Relaxed structures: Co5Ge3

Films of Co5Ge3 with (10-11) faces were cut to different thicknesses. Each has the bulk's composition, and bare surfaces. The in-plane lattice was held at the bulk's, and all atoms relaxed.

Co5Ge3 (P63/mcm), spin-polarized, relaxed in PBEsol:
{"group": "P6_3/mcm", "cell": {"a": 6.788, "c": 4.789}, "sites": [["Co", "4d", "1/3", "2/3", 0], ["Co", "6g", 0, 0.279, 0.25], ["Ge", "6g", 0, 0.3762, 0.75]]}

The (10-11) surface of Co5Ge3 (P63/mcm), 3.7 Å film, spin-polarized, relaxed in r2SCAN:
16
Lattice="6.867 0 0 -3.4335 7.6176 0 0 0 16.4965" pbc="T T F"
Ge -0.784 3.99 6.736
Ge 2.503 5.204 6.796
Ge 4.14 0.878 7.33
Co 0.327 6.063 7.311
Co 3.935 3.339 7.426
Co -2.211 5.996 7.462
Co 1.146 3.597 8.107
Co 0.921 0.844 8.154
Co -0.921 2.194 8.342
Co 2.287 7.059 8.389
Co -1.223 4.661 9.034
Co -0.502 7.317 9.071
Ge 2.727 2.161 9.167
Co 3.107 4.593 9.186
Ge 0.93 5.453 9.701
Ge -2.649 6.666 9.761

The (10-11) surface of Co5Ge3 (P63/mcm), 3.7 Å film, spin-polarized, relaxed in PBEsol:
16
Lattice="6.788 0 0 -3.394 7.5824 0 0 0 16.4965" pbc="T T F"
Ge -0.826 4.039 6.661
Ge 2.426 5.128 6.916
Ge 4.031 0.846 7.28
Co 0.299 5.966 7.315
Co 3.892 3.305 7.444
Co -2.249 6.034 7.558
Co 0.953 0.845 8.217
Co 1.053 3.467 8.163
Co -0.953 2.179 8.28
Co 2.341 7.14 8.333
Co -1.145 4.573 8.939
Co -0.498 7.303 9.052
Ge 2.757 2.179 9.216
Co 3.094 4.641 9.181
Ge 0.968 5.479 9.581
Ge -2.568 6.568 9.835

The (10-11) surface of Co5Ge3 (P63/mcm), 5.6 Å film, spin-polarized, relaxed in r2SCAN:
24
Lattice="6.867 0 0 -3.4335 7.6176 0 0 0 18.353" pbc="T T F"
Ge 2.066 5.081 6.83
Co -2.563 5.877 6.807
Co 3.335 3.027 6.991
Ge 4.239 0.784 7.184
Co 1.792 0.894 7.509
Ge -1.275 3.918 7.453
Co -0.071 6.053 7.525
Co 2.552 7.235 8.31
Co 0.865 3.43 8.368
Co 3.582 4.577 8.876
Ge -2.054 6.677 8.909
Ge 2.799 2.279 9.176
Co 5.268 2.279 9.176
Ge 1.38 5.498 9.444
Co 0.148 7.599 9.477
Co 0.865 1.129 9.985
Co -0.881 4.94 10.043
Co 1.792 3.664 10.844
Co 3.363 6.123 10.828
Ge 5.592 0.64 10.9
Ge 4.239 3.774 11.169
Co 3.335 1.531 11.362
Co 0.871 6.299 11.546
Ge -1.368 7.095 11.523

The (10-11) surface of Co5Ge3 (P63/mcm), 5.6 Å film, spin-polarized, relaxed in PBEsol:
24
Lattice="6.788 0 0 -3.394 7.5824 0 0 0 18.353" pbc="T T F"
Co 4.227 5.668 6.826
Ge 2.03 4.941 6.859
Co 3.428 2.983 7.113
Ge 4.147 0.725 7.168
Co 1.749 0.958 7.542
Ge -1.234 3.929 7.498
Co 0.059 5.958 7.585
Co 2.439 7.182 8.375
Co 0.826 3.362 8.462
Ge -2.067 6.643 8.799
Co 3.448 4.557 8.93
Ge 2.811 2.269 9.176
Co 5.285 2.269 9.176
Co 0.054 7.563 9.423
Ge 1.327 5.476 9.554
Co 0.826 1.175 9.891
Co -0.955 4.937 9.978
Co 1.749 3.579 10.811
Co 3.453 6.162 10.768
Ge 5.554 0.608 10.855
Co 3.428 1.554 11.24
Ge 4.147 3.813 11.185
Co 0.833 6.452 11.527
Ge -1.364 7.178 11.494

The (10-11) surface of Co5Ge3 (P63/mcm), 7.4 Å film, spin-polarized, relaxed in r2SCAN:
32
Lattice="6.867 0 0 -3.4335 7.6176 0 0 0 20.2095" pbc="T T F"
Co 4.214 5.709 6.714
Ge 1.982 5.061 6.867
Co 3.449 3.083 7.049
Ge 4.391 0.901 7.192
Co 1.964 0.794 7.354
Ge -1.253 3.985 7.438
Co -0.057 6.11 7.557
Co 2.462 7.156 8.316
Co 0.781 3.53 8.498
Ge -2.124 6.671 8.77
Co 3.46 4.565 8.895
Ge 2.678 2.287 9.124
Co 5.206 2.38 9.177
Co 0.02 7.616 9.466
Ge 1.312 5.581 9.627
Co 0.863 1.189 10.121
Co -0.863 4.888 10.089
Ge 5.555 0.497 10.583
Co 3.413 6.08 10.744
Co 1.661 3.698 11.033
Ge 4.189 3.79 11.085
Co 3.407 1.513 11.314
Ge -1.309 7.024 11.439
Co -0.781 2.548 11.712
Co 0.971 6.54 11.894
Co -3.377 7.585 12.652
Ge 1.253 2.093 12.771
Co -1.964 5.284 12.856
Ge 2.476 5.177 13.017
Co 3.418 2.994 13.16
Ge 4.885 1.016 13.342
Co 2.653 0.369 13.495

The (10-11) surface of Co5Ge3 (P63/mcm), 7.4 Å film, spin-polarized, relaxed in PBEsol:
32
Lattice="6.788 0 0 -3.394 7.5824 0 0 0 20.2095" pbc="T T F"
Co 4.163 5.594 6.818
Ge 1.955 4.913 6.886
Co 3.394 2.944 7.099
Ge 4.081 0.693 7.198
Ge -1.244 3.869 7.391
Co 1.71 0.955 7.593
Co -0.023 5.905 7.644
Co 2.367 7.063 8.305
Co 0.771 3.441 8.525
Ge -2.109 6.608 8.77
Co 3.35 4.54 8.905
Ge 2.706 2.291 9.195
Co 5.169 2.399 9.179
Co -0.025 7.549 9.475
Ge 1.284 5.525 9.668
Co 0.884 1.212 10.132
Co -0.884 4.837 10.078
Ge 5.504 0.525 10.541
Co 3.419 6.083 10.734
Co 1.619 3.65 11.03
Ge 4.082 3.759 11.015
Co 3.438 1.509 11.305
Ge -1.285 7.024 11.44
Co -0.771 2.608 11.685
Co 1.027 6.569 11.904
Co 0.023 0.144 12.565
Co -1.71 5.094 12.617
Ge 1.244 2.18 12.818
Ge 2.707 5.356 13.012
Co 3.394 3.105 13.111
Ge 4.833 1.137 13.324
Co 2.625 0.455 13.391

The (10-11) surface of Co5Ge3 (P63/mcm), 9.3 Å film, spin-polarized, relaxed in r2SCAN:
40
Lattice="6.867 0 0 -3.4335 7.6176 0 0 0 22.066" pbc="T T F"
Ge 1.972 4.856 6.845
Co 4.154 5.82 6.797
Co 3.482 3.011 7.033
Ge 4.371 0.864 7.189
Co 1.938 0.715 7.369
Ge -1.298 4.029 7.409
Co -0.021 6.067 7.578
Co 2.534 7.071 8.121
Co 0.719 3.559 8.552
Co 3.429 4.573 8.909
Ge -2.063 6.657 8.859
Ge 2.633 2.298 9.098
Co 5.128 2.459 9.168
Co 3.519 0.015 9.436
Ge 1.348 5.613 9.582
Co 0.969 1.113 10.218
Co -0.824 4.928 10.175
Ge 5.612 0.564 10.523
Co 3.458 6.11 10.753
Co 1.634 3.798 11.033
Ge 4.183 3.798 11.033
Co 3.458 1.487 11.313
Ge -1.255 7.033 11.543
Co 0.969 6.483 11.848
Co -0.824 2.669 11.891
Ge 1.348 1.984 12.484
Co -3.348 7.582 12.63
Co -1.739 5.138 12.898
Ge 2.633 5.299 12.968
Ge 4.804 0.94 13.207
Co 3.429 3.024 13.157
Co 0.719 4.038 13.514
Co 2.534 0.526 13.945
Co -0.021 1.53 14.488
Ge -1.298 3.568 14.657
Co 1.938 6.882 14.697
Ge -2.496 6.733 14.877
Co 3.482 4.586 15.033
Ge 1.972 2.741 15.221
Co 4.154 1.777 15.269

The (10-11) surface of Co5Ge3 (P63/mcm), 9.3 Å film, spin-polarized, relaxed in PBEsol:
40
Lattice="6.788 0 0 -3.394 7.5824 0 0 0 22.066" pbc="T T F"
Co 4.196 5.545 6.817
Ge 1.992 4.872 6.87
Co 3.432 2.901 7.132
Ge 4.111 0.652 7.195
Ge -1.213 3.826 7.42
Co 1.747 0.929 7.62
Co 0.012 5.881 7.636
Co 2.441 7.108 8.319
Co 0.818 3.404 8.534
Ge -2.064 6.556 8.771
Co 3.387 4.499 8.909
Ge 2.756 2.251 9.23
Co 5.263 2.421 9.288
Co -0.021 7.494 9.507
Ge 1.34 5.537 9.577
Co 0.835 1.224 10.103
Co -0.776 4.864 10.205
Ge 5.47 0.467 10.573
Co 3.461 6.07 10.724
Co 1.628 3.781 11.033
Ge 4.138 3.781 11.033
Co 3.461 1.492 11.342
Ge -1.318 7.095 11.493
Co -0.776 2.698 11.861
Co 0.835 6.338 11.962
Ge 1.34 2.025 12.489
Co -0.021 0.068 12.559
Co -1.525 5.141 12.778
Ge 2.756 5.311 12.836
Co 3.387 3.063 13.157
Ge 4.724 1.006 13.295
Co 0.818 4.158 13.532
Co 2.441 0.454 13.747
Co 0.012 1.68 14.43
Co 1.747 6.633 14.446
Ge -1.213 3.736 14.646
Co 3.432 4.661 14.934
Ge -2.677 6.91 14.871
Co 4.196 2.016 15.249
Ge 1.992 2.69 15.196
